Relaxed point defects in HfAl39N40 (Cm)

Each is one defect in a periodic cell, named by the atoms that it adds and removes. Nearby atoms may have rearranged, and its site needn't be the most stable one. Unless it was free, the lattice is the bulk crystal's, which may come from another functional.

One N vacancy (Al39HfN39, net moment 2 μB), relaxed in r2SCAN:
79
Lattice="-5.6801 -7.7936 -0.0068 0 15.5872 0 16.5126 15.5872 -9.4897" pbc="T T T"
Al 10.841 13.998 -9.483
Hf 16.343 15.74 -9.464
Al 10.844 17.116 -9.486
Al 10.845 20.217 -9.479
N 15.577 20.224 -8.978
N 15.578 23.352 -8.973
N 15.578 26.46 -8.971
N 15.503 29.5 -8.92
N 12.555 10.925 -8.576
N 12.503 14.012 -8.566
N 12.509 17.131 -8.576
N 12.519 20.244 -8.576
N 12.564 23.362 -8.553
Al 12.619 12.457 -7.49
Al 12.617 15.573 -7.499
Al 12.614 18.683 -7.503
Al 12.619 21.793 -7.492
Al 12.581 24.944 -7.503
Al 9.578 9.303 -7.121
Al 9.568 12.438 -7.119
Al 9.546 15.571 -7.115
Al 9.551 18.679 -7.112
Al 9.537 21.786 -7.062
N 8.591 7.756 -6.563
N 8.619 10.878 -6.618
N 8.615 13.998 -6.607
N 8.598 17.129 -6.602
N 8.604 20.228 -6.573
N 5.555 4.654 -6.207
N 5.547 7.778 -6.212
N 5.553 10.896 -6.214
N 5.555 14.011 -6.201
N 5.566 17.13 -6.158
Al 5.648 6.216 -5.143
Al 5.644 9.339 -5.144
Al 5.645 12.447 -5.132
Al 5.65 15.566 -5.115
Al 5.647 18.694 -5.118
Al 2.602 3.1 -4.758
Al 2.594 6.211 -4.754
Al 2.579 9.342 -4.751
Al 2.594 12.443 -4.726
Al 2.587 15.566 -4.722
N 7.329 9.347 -4.248
N 7.328 12.452 -4.241
N 7.334 15.563 -4.216
N 7.318 18.689 -4.21
N 7.322 21.793 -4.227
N 4.266 3.102 -3.826
N 4.266 6.209 -3.849
N 4.256 9.35 -3.85
N 4.271 12.452 -3.825
N 4.268 15.565 -3.819
Al 4.354 4.663 -2.76
Al 4.345 7.782 -2.818
Al 4.358 10.891 -2.751
Al 4.363 14.008 -2.752
Al 4.363 17.127 -2.757
Al 1.319 1.575 -2.402
Al 1.31 4.669 -2.385
Al 1.314 7.773 -2.362
Al 1.294 10.895 -2.362
Al 1.312 13.998 -2.381
N 0.371 -0.001 -1.981
N 0.368 3.125 -1.888
N 0.363 6.22 -1.851
N 0.361 9.328 -1.853
N 0.344 12.458 -1.848
N -2.705 -3.142 -1.475
N -2.664 -0.043 -1.459
N -2.716 3.109 -1.466
N -2.703 6.215 -1.462
N -2.701 9.334 -1.468
Al -2.656 -1.613 -0.379
Al -2.614 1.553 -0.38
Al -2.614 4.656 -0.386
Al -2.6 7.774 -0.394
Al -2.604 10.893 -0.392
Al -5.651 -4.726 -0.007
